Relaxed structures: amorphous Si68Al26Ti6 oxynitride with 9% N

A learned potential made each cell by melting and quenching, and set its density. DFT then relaxed only the atoms.

A cell of the glass (Al7N5O47Si20Ti2), relaxed in r2SCAN:
81
Lattice="10.4319 0 0 0 10.4319 0 0 0 10.4319" pbc="T T T"
O 8.644 1.881 0.117
Ti 8.003 3.629 0.064
O 3.877 6.733 0.18
Si 9.417 0.49 0.271
O 5.855 0.619 0.391
Si 2.595 5.742 0.358
N 1.137 6.515 0.717
O 8.139 9.665 0.652
O 3.587 1.838 1.166
O 3.076 4.469 1.19
Si 4.703 0.736 1.553
O 9.211 7.418 1.556
O 10.17 0.486 1.742
O 7.247 4.077 1.651
O 4.193 9.67 1.801
O 6.557 7.956 1.939
Si 2.933 3.083 2.018
Si 8.056 8.431 2.041
Si 0.329 7.072 2.094
O 1.407 2.777 2.354
Al 5.101 8.521 2.694
O 0.866 8.433 2.773
O 5.432 1.242 2.918
Al 0.009 1.983 2.87
O 8.909 2.684 3.006
Al 10.278 9.74 3.138
Si 7.714 3.743 3.184
O 0.261 5.924 3.238
O 3.84 3.282 3.347
N 8.508 9.208 3.479
O 8.297 5.068 3.934
O 4.225 7.662 3.897
Si 5.06 2.429 3.983
O 6.439 3.268 4.079
O 0.326 0.695 4.177
O 5.996 9.305 4.243
Si 9.797 5.399 4.473
Si 7.513 9.88 4.736
O 8.393 0.816 5.022
O 0.008 3.95 4.98
Si 4.925 8.298 5.201
O 4.536 1.815 5.384
Si 9.905 0.617 5.649
N 9.706 6.487 5.78
O 5.812 7.157 5.922
N 4.026 9.296 6.19
O 10.047 9.517 6.182
O 7.026 9.806 6.343
Si 0.167 3.427 6.52
Al 3.995 0.665 6.552
Al 0.098 7.885 6.633
O 5.802 4.579 6.741
N 0.042 1.741 6.757
O 1.631 3.947 7.024
O 1.748 7.964 6.998
Si 6.065 6.12 7.128
O 7.216 2.079 7.195
Si 9.11 5.839 7.239
Si 6.774 0.557 7.447
O 9.455 4.261 7.376
Si 2.867 9.004 7.383
O 2.386 0.201 7.519
O 7.604 6.227 7.617
O 5.199 0.908 7.808
Ti 5.757 3.133 7.848
Al 0.918 1.056 8.298
O 3.916 3.369 8.313
O 10.06 6.76 8.273
O 5.104 6.555 8.352
Si 2.354 3.648 8.455
O 3.475 8.607 8.835
O 7.414 10.341 8.796
O 1.55 2.439 9.135
O 6.609 3.702 9.317
O 1.976 5.08 9.325
Si 4.586 7.613 9.44
O 10.372 0.132 9.474
Al 0.197 5.844 9.716
O 5.855 8.516 9.919
O 9.345 4.754 10.133
Si 6.691 9.867 10.14

A cell of the glass (Al8N4O46Si19Ti), relaxed in r2SCAN:
78
Lattice="10.2894 0 0 0 10.2894 0 0 0 10.2894" pbc="T T T"
O 1.53 1.348 0.218
O 3.949 1.286 0.225
Si 10.118 1.57 0.367
O 9.973 5.67 0.505
O 3.454 6.426 0.565
O 5.177 4.464 0.66
O 6.572 9.655 0.697
O 6.51 2.134 0.834
O 7.767 4.425 0.893
Si 2.279 7.493 0.853
O 9.467 0.335 1.135
Al 5.543 0.774 1.117
O 9.971 3.012 1.082
O 2.94 8.978 1.175
Al 8.32 9.324 1.207
Si 6.414 3.665 1.345
Si 9.309 4.499 1.348
Ti 2.853 0.38 1.681
O 1.557 7.109 2.298
O 4.473 0.585 2.691
O 8.296 8.485 2.713
O 1.6 0.706 2.871
N 6.274 3.58 3.015
O 9.402 4.83 2.957
O 3.534 4.018 3.707
Si 1.291 7.418 3.865
Si 5.05 3.828 4.127
O 7.663 0.824 4.19
Al 7.116 2.44 4.191
Si 8.453 7.902 4.182
O 10.017 7.378 4.325
O 1.903 8.864 4.277
Si 1.472 0.172 4.427
O 0.856 3.59 4.423
Si 9.674 4.171 4.41
O 7.407 6.711 4.557
O 10.228 0.316 4.846
Al 4.396 0.799 4.827
O 5.366 2.327 4.937
O 8.447 3.291 4.9
Al 2.323 4.382 4.875
O 1.808 6.198 4.92
O 5.436 5.012 5.167
Si 8.675 0.241 5.305
N 2.605 1.088 5.302
O 8.294 8.958 5.415
Si 6.371 6.199 5.712
O 9.73 5.225 5.825
O 4.863 9.836 5.925
O 5.401 7.33 6.275
Al 0.671 6.447 6.454
N 2.785 3.689 6.58
O 8.549 1.021 6.74
Si 2.232 2.039 6.674
O 7.266 5.561 6.924
O 0.632 2.102 6.961
O 1.017 8.052 7.021
Si 4.965 8.692 7.064
Si 8.747 5.058 7.206
Si 9.459 2.042 7.613
O 8.832 3.552 7.729
O 2.021 5.934 7.728
O 3.54 8.297 7.882
O 2.857 1.32 8.049
Si 2.969 4.56 8.03
O 9.596 6.186 8.03
Si 2.077 7.675 8.181
O 6.045 9.032 8.208
O 4.317 5.259 8.599
O 9.576 1.546 9.138
O 2.566 3.534 9.301
Si 2.767 1.934 9.534
Al 9.833 6.983 9.68
N 1.323 7.682 9.728
Al 6.667 8.36 9.666
O 5.912 6.861 10.009
Si 4.758 5.777 10.106
O 8.474 8.156 10.073

A cell of the glass (Al7N5O47Si20Ti2), relaxed in r2SCAN:
81
Lattice="10.4319 0 0 0 10.4319 0 0 0 10.4319" pbc="T T T"
Si 3.64 4 0.055
O 0.636 0.976 0.245
O 2.3 3.098 0.278
O 7.403 4.219 0.359
Si 7.2 5.889 0.445
O 0.918 6.702 0.428
Si 6.39 2.876 0.538
N 9.901 3.405 0.53
O 8.633 6.662 0.514
N 3.449 5.611 0.608
Si 9.995 7.574 0.714
O 4.873 3.342 0.887
O 6.084 6.102 1.579
Si 4.568 9.547 1.565
O 4.351 7.968 1.746
Si 4.476 6.355 1.841
N 7.172 2.104 1.858
Ti 8.843 3.144 2.096
O 6.034 10.06 2.093
O 9.845 8.172 2.174
O 3.46 10.26 2.508
Si 6.447 0.964 2.938
O 8.276 4.672 2.937
O 9.923 2.126 3.293
O 4.094 5.872 3.329
Si 9.698 8.251 3.796
Si 3.561 0.666 3.91
N 5.126 1.397 3.929
O 2.433 1.806 3.894
O 7.633 0.658 4.132
O 0.832 4.422 4.084
Al 1.031 2.733 4.189
O 10.264 9.71 4.184
O 0.218 7.034 4.317
O 8.208 8.018 4.334
Si 7.656 4.896 4.445
Al 9.639 0.818 4.532
O 6.494 6.056 4.679
O 6.875 3.555 4.853
Al 4.689 6.187 4.923
Si 0.149 5.573 4.983
O 3.426 10.086 5.228
Al 5.56 2.52 5.27
O 9.009 5.174 5.33
O 4.902 7.893 5.41
Al 6.925 7.751 5.508
O 0.389 1.934 5.662
Si 7.333 0.346 5.788
O 6.742 9.398 6.127
O 8.861 0.672 6.177
Si 3.794 8.842 6.212
O 1.027 5.651 6.348
O 6.494 1.548 6.532
O 4.423 2.992 6.472
N 3.872 5.58 6.532
O 2.515 7.852 6.536
Si 2.365 6.281 7.005
O 7.196 6.89 7.003
Ti 10.071 1.716 7.348
Si 4.507 4.291 7.398
O 6.256 4.363 7.66
O 4.231 9.357 7.725
Al 6.818 2.585 7.95
O 8.562 2.644 8.053
Si 7.246 5.777 8.086
O 10.257 0.232 8.279
O 8.695 5.218 8.484
O 2.059 5.971 8.592
O 0.495 2.873 8.721
O 3.967 3.981 8.888
O 2.113 10.07 9.102
Al 9.324 3.812 9.233
Si 3.544 9.339 9.204
O 6.366 2.147 9.541
O 6.508 6.268 9.457
Si 0.594 10.167 9.622
O 3.164 7.886 9.746
Si 2.35 6.555 10.083
O 10.229 8.87 10.152
Si 0.822 2.562 10.363
O 4.438 9.968 10.416

A cell of the glass (Al7N5O47Si20Ti2), relaxed in r2SCAN:
81
Lattice="10.4319 0 0 0 10.4319 0 0 0 10.4319" pbc="T T T"
O 8.993 3.401 0.346
O 2.279 5.751 0.277
Al 0.705 6.681 0.358
O 0.789 8.303 0.838
Si 1.555 9.705 0.76
Al 0.094 2.473 0.944
Si 2.726 4.282 1.188
O 9.993 5.793 1.329
O 7.516 1.555 1.355
O 6.043 6.115 1.387
O 2.994 9.541 1.434
O 0.878 0.541 1.619
O 1.44 3.442 1.583
O 5.367 10.149 2.107
Al 6.984 0.179 2.264
N 3.879 4.784 2.308
O 7.883 9.147 2.309
Si 4.138 9.263 2.533
O 9.708 2.022 2.575
Si 4.935 6.174 2.582
O 4.33 7.652 2.621
Al 7.914 2.734 2.779
O 6.202 3.135 2.789
Si 9.517 5.632 2.914
O 8.496 4.417 3.006
Si 0.198 0.773 3.144
Si 4.971 3.897 3.391
O 9.092 7.123 3.493
Si 8.752 8.719 3.573
O 10.042 9.761 3.553
O 7.494 1.067 3.828
O 0.367 5.258 3.902
N 5.518 5.469 4.031
O 3.705 9.707 4.048
O 4.099 2.867 4.247
N 1.16 1.327 4.437
Al 2.586 2.455 4.828
N 7.964 9.12 5.091
Si 7.315 0.312 5.27
Si 0.467 4.615 5.369
Si 4.178 10.152 5.525
O 5.694 0.181 5.585
O 9.85 3.414 5.606
O 2.033 4.024 5.564
Si 6.088 5.516 5.645
O 2.665 6.8 5.65
O 1.38 9.265 5.663
O 7.148 4.249 5.837
Si 1.453 0.425 5.85
O 3.105 0.969 5.917
O 6.803 6.9 6.195
Al 3.132 5.305 6.41
Si 2.342 8.161 6.405
N 8.036 1.232 6.527
O 4.822 5.11 6.544
Si 7.783 8.168 6.521
Ti 8.352 3.176 6.599
O 0.282 5.648 6.586
O 3.741 9.007 6.614
O 9.176 7.594 7.157
O 0.949 0.955 7.283
Si 0.078 6.848 7.635
O 7.295 9.301 7.627
O 1.406 7.786 7.714
Si 7.999 0.322 8.019
O 2.609 5.203 8.068
O 8.736 4.013 8.19
O 9.47 10.375 8.633
Si 0.479 0.677 8.831
O 7.259 1.289 9.059
O 10.343 6.247 9.189
Si 3.356 5.141 9.44
O 4.789 5.872 9.539
O 1.543 10.156 9.63
O 0.366 2 9.709
Ti 8.907 4.939 9.726
O 7.531 6.092 9.727
O 3.41 3.716 10.229
O 6.441 3.876 10.219
Al 7.416 2.446 10.323
Si 6.149 5.452 10.351

A cell of the glass (Al8N4O48Si19Ti2), relaxed in r2SCAN:
81
Lattice="10.4037 0 0 0 10.4037 0 0 0 10.4037" pbc="T T T"
O 3.556 2.446 0.219
O 5.181 5.214 0.209
Si 2.135 10.168 0.409
Si 6.785 4.722 0.453
O 7.633 6.022 0.587
Ti 1.448 6.979 0.569
O 7.678 1.604 0.884
O 1.728 8.681 0.915
Al 8.635 7.329 0.969
Ti 8.022 10.095 1.027
O 10.236 6.727 1.259
O 4.825 8.114 1.307
Al 4.421 6.437 1.394
Si 3.144 2.072 1.716
O 6.159 0.021 1.775
O 2.511 0.585 1.76
O 7.405 8.351 1.777
O 6.649 3.809 1.866
O 2.801 6.342 2.115
Al 6.303 1.86 2.188
Si 5.893 8.841 2.216
O 2.011 2.997 2.492
O 8.988 10.136 2.485
O 4.512 2.212 2.666
O 5.426 5.918 2.743
O 10.161 1.753 3.113
Si 6.398 4.801 3.297
O 10.171 4.278 3.448
Si 0.727 2.982 3.505
O 7.486 1.642 3.637
Si 8.975 0.85 3.67
O 7.852 5.394 3.693
Si 2.824 6.256 3.811
O 5.795 8.8 3.799
O 3.228 4.768 4.234
O 1.291 6.617 4.171
Al 4.071 3.264 4.422
N 5.861 3.7 4.43
O 3.729 7.422 4.535
Si 9.038 4.678 4.557
O 9.172 0.168 5.113
Si 6.933 2.583 5.129
O 1.069 2.787 5.059
Si 4.898 8.406 5.091
O 8.381 3.373 5.325
O 1.305 0.164 5.649
N 3.451 1.978 5.606
O 9.677 5.71 5.606
Si 0.55 6.725 5.599
O 10.311 8.233 5.7
O 4.407 9.811 5.729
Si 1.807 1.709 6.035
Si 10.33 9.805 5.99
N 6.236 1.517 6.133
Si 4.691 0.958 6.219
O 5.866 7.686 6.172
O 1.563 6.431 6.784
O 1.185 1.869 7.529
O 9.964 9.874 7.631
Si 6.224 7.675 7.765
O 4.131 0.806 7.87
O 2.879 8.71 7.863
O 7.825 7.76 8.033
Al 2.031 7.225 8.238
O 5.469 6.329 8.329
O 4.283 3.937 8.491
O 5.482 8.966 8.478
Si 4 9.632 8.519
Al 0.088 1.008 8.58
Al 9.378 8.388 8.607
O 8.869 1.576 9.014
Al 4.424 2.287 9.089
Si 4.332 5.425 9.098
O 0.477 7.522 9.092
O 6.056 1.709 9.354
N 2.948 6.301 9.628
Si 7.544 2.16 9.688
O 7.465 3.785 9.755
O 0.93 0.414 9.977
O 3.543 10.065 10.005
O 8.847 8.842 10.287

A cell of the glass (Al7N5O47Si20Ti2), relaxed in r2SCAN:
81
Lattice="10.4319 0 0 0 10.4319 0 0 0 10.4319" pbc="T T T"
Al 5.736 7.532 0.002
O 1.08 9.487 0.063
O 1.158 6.075 0.333
O 6.235 3.632 0.534
O 6.783 8.8 0.888
Si 6.256 10.408 0.852
O 5.415 6.238 0.97
Al 10.207 10.121 0.99
O 4.757 0.473 1.114
O 1.663 1.83 1.28
Al 6.367 5.003 1.646
Al 3.199 0.994 1.782
O 8.062 5.416 1.817
Si 1.643 6.02 1.881
O 7.254 0.687 2.024
O 2.757 4.782 1.983
O 9.938 3.591 2.051
O 9.702 8.879 2.11
O 9.838 1.074 2.151
Si 0.512 2.35 2.299
O 2.455 7.375 2.328
Si 9.289 4.972 2.741
O 2.572 10.108 2.734
Si 3.842 4.041 2.919
N 0.322 5.861 2.942
O 3.627 2.371 2.951
O 5.351 4.446 2.985
Si 8.452 0.967 3.116
Si 2.519 8.64 3.346
Si 9.66 8.813 3.717
O 0.999 2.354 3.83
O 8.465 2.292 4.051
O 0.981 8.51 4.127
O 8.823 10.168 4.118
O 3.835 8.408 4.292
N 8.401 4.952 4.378
Al 2.577 2.367 4.462
O 3.14 4.156 4.471
Al 0.446 6.72 4.551
O 6.415 7.284 4.56
N 9.197 7.515 4.693
Si 7.837 6.542 5.028
Si 8.417 3.466 5.243
Si 4.977 7.721 5.265
O 1.644 6.032 5.604
Si 3.055 5.305 5.671
O 4.315 6.275 5.65
O 3.02 1.639 5.905
O 7.163 2.894 6.133
O 9.575 3.68 6.434
O 7.559 6.336 6.641
O 5.178 8.612 6.593
O 3.38 4.337 6.949
O 5.66 0.991 7.132
Si 7.059 1.783 7.324
O 8.36 0.823 7.502
Ti 3.896 1.695 7.476
Si 9.748 4.03 8.042
O 0.286 10.291 8.15
Si 7.265 5.982 8.187
Ti 4.951 9.594 8.22
N 3.483 0.235 8.302
Si 4.123 4.774 8.333
O 0.621 4.954 8.389
N 5.806 5.08 8.49
Si 9.569 0.932 8.621
O 8.474 4.93 8.591
O 1.305 7.607 8.559
O 9.945 2.534 8.731
O 6.979 2.567 8.731
O 4.361 3.204 8.964
O 3.076 5.727 9.064
O 7.076 7.348 9.136
Si 0.481 8.921 9.102
Si 1.485 6.108 9.183
O 9.411 8.335 9.32
Si 5.987 3.6 9.425
O 4.59 8.392 9.473
O 6.536 10.334 9.582
Al 7.884 8.996 9.748
O 9.073 0.312 10.099
